Relaxed structures: Pm-3m Ca3PN(110) on Aea2 Si2CN4(100)

2 cells of Ca3PN(110) on 2 of Si2CN4(100), with [001] along [001]; the film is strained by +4.9% and +2.9% in the plane and −1.9% along its normal. The learned potential PET-MAD placed the film on the substrate, for up to three pairs of terminations. DFT then relaxed up to 6 Å on each side of the interface, with the rest of the substrate held and the rest of the film rigid, and the same atoms of each slab alone.

The strained slab of Pm-3m Ca3PN(110) alone (42 Ca, 14 N and 14 P atoms), relaxed in r2SCAN+rVV10:
70
Lattice="4.8351 0 0 0 13.9368 0 0 0 35.84" pbc="T T F"
Ca 0.862 1.974 7.029
Ca 0.862 8.942 7.029
N 0.863 3.858 8.222
N 0.862 10.826 8.222
P 3.28 0.833 8.309
P 3.28 7.801 8.309
Ca 3.28 3.975 8.419
Ca 3.28 10.944 8.419
Ca 0.863 6.115 9.318
Ca 0.862 13.084 9.318
Ca 0.863 2.524 10.116
Ca 0.863 9.493 10.116
N 0.863 0.421 11.348
N 0.863 7.39 11.348
Ca 3.281 0.349 11.416
Ca 3.281 7.318 11.416
P 3.28 3.893 11.515
P 3.28 10.861 11.515
Ca 0.865 2.091 13.03
Ca 0.865 5.575 13.03
Ca 0.865 9.059 13.03
Ca 0.865 12.543 13.03
P 3.282 0.349 14.66
N 0.865 3.833 14.66
Ca 3.282 3.833 14.66
P 3.282 7.317 14.66
N 0.865 10.801 14.66
Ca 3.282 10.801 14.66
Ca 0.865 2.091 16.29
Ca 0.865 5.575 16.29
Ca 0.865 9.059 16.29
Ca 0.865 12.543 16.29
N 0.865 0.349 17.92
Ca 3.282 0.349 17.92
P 3.282 3.833 17.92
N 0.865 7.317 17.92
Ca 3.282 7.317 17.92
P 3.282 10.801 17.92
Ca 0.865 2.091 19.55
Ca 0.865 5.575 19.55
Ca 0.865 9.059 19.55
Ca 0.865 12.543 19.55
P 3.282 0.349 21.18
N 0.865 3.833 21.18
Ca 3.282 3.833 21.18
P 3.282 7.317 21.18
N 0.865 10.801 21.18
Ca 3.282 10.801 21.18
Ca 0.865 2.091 22.809
Ca 0.865 5.575 22.809
Ca 0.865 9.059 22.809
Ca 0.865 12.543 22.809
P 3.277 3.864 24.273
P 3.277 10.833 24.273
Ca 3.282 0.35 24.418
Ca 3.282 7.318 24.418
N 0.862 0.409 24.468
N 0.862 7.378 24.468
Ca 0.863 2.52 25.705
Ca 0.863 9.488 25.705
Ca 0.861 6.139 26.54
Ca 0.861 13.107 26.54
Ca 3.278 3.981 27.371
Ca 3.278 10.949 27.371
P 3.278 0.868 27.496
P 3.278 7.836 27.496
N 0.859 3.89 27.571
N 0.859 10.858 27.571
Ca 0.857 2.04 28.805
Ca 0.857 9.009 28.805
